Relaxed point defects in BaAsBO5 (P3121)

Each is one defect in a periodic cell, named by the atoms that it adds and removes. Nearby atoms may have rearranged, and its site needn't be the most stable one. Unless it was free, the lattice is the bulk crystal's, which may come from another functional.

One O vacancy (As9B9Ba9O44), relaxed in r2SCAN:
71
Lattice="3.6599 -6.3392 7.1215 -7.3199 0 7.1215 0 0 -21.3645" pbc="T T T"
O -0.065 -0.191 -17.792
Ba 1.405 -2.469 -16.631
O -1.85 -0.906 -14.42
B -0.366 -0.63 -14.239
O 0.086 -2.067 -14.05
O 3.514 -6.199 -13.05
As 1.428 -2.515 -13.056
O -5.615 -1.165 -12.067
O 1.042 -3.717 -11.993
Ba -2.905 -0.025 -11.907
O -2.649 -2.656 -11.743
As -2.222 -3.845 -10.675
O -0.113 -0.19 -10.67
O -3.541 -4.318 -9.658
O -0.98 -3.579 -9.623
Ba 1.459 -2.536 -9.502
O -3.73 -0.973 -9.391
O 1.866 -5.406 -9.339
As 0.79 -6.295 -8.325
O -7.093 -0.037 -8.289
O -0.04 -5.333 -7.269
O -1.886 -0.848 -7.265
Ba -2.273 -3.869 -7.073
B -0.389 -0.579 -7.114
O -4.661 -2.728 -7.014
O 0.074 -2.022 -6.97
O 3.53 -6.169 -5.923
As 1.35 -2.525 -5.917
O -5.636 -1.142 -4.909
B -2.941 -6.322 -4.751
O 0.878 -3.668 -4.814
Ba -2.907 -0.057 -4.746
B -6.637 -0.016 -4.737
O -1.965 -5.218 -4.64
O -2.703 -2.682 -4.596
As -2.012 -3.796 -3.525
O -0.09 -0.218 -3.548
O -3.41 -4.334 -2.493
B -3.933 -5.709 -2.371
B 3.282 -5.721 -2.381
O 1.797 -5.416 -2.252
O -3.804 -0.909 -2.206
As 0.741 -6.323 -1.225
O -0.134 -5.295 -0.272
O -1.863 -0.944 -0.192
B -0.377 -0.636 0.001
Ba -2.34 -3.906 0.062
O 0.1 -2.075 0.133
O -4.732 -2.881 0.172
O 3.537 -6.15 1.204
As 1.41 -2.54 1.176
O 0.98 -3.739 2.227
O -5.619 -1.142 2.183
B -6.617 -0.007 2.377
O -1.973 -5.214 2.538
O -2.625 -2.637 2.513
As -2.219 -3.844 3.567
O -3.558 -4.284 4.569
O -0.981 -3.612 4.633
B 3.302 -5.746 4.747
Ba -5.845 -2.427 4.764
O 1.817 -5.455 4.886
O -3.735 -0.911 4.875
O -3.494 -6.302 5.948
As 0.752 -6.316 5.942
O -7.127 -0.019 5.94
O -0.022 -5.33 7.016
Ba -2.246 -3.876 7.134
O -4.671 -2.806 7.23
Ba 0.849 -6.335 9.501
O -1.955 -5.223 9.671
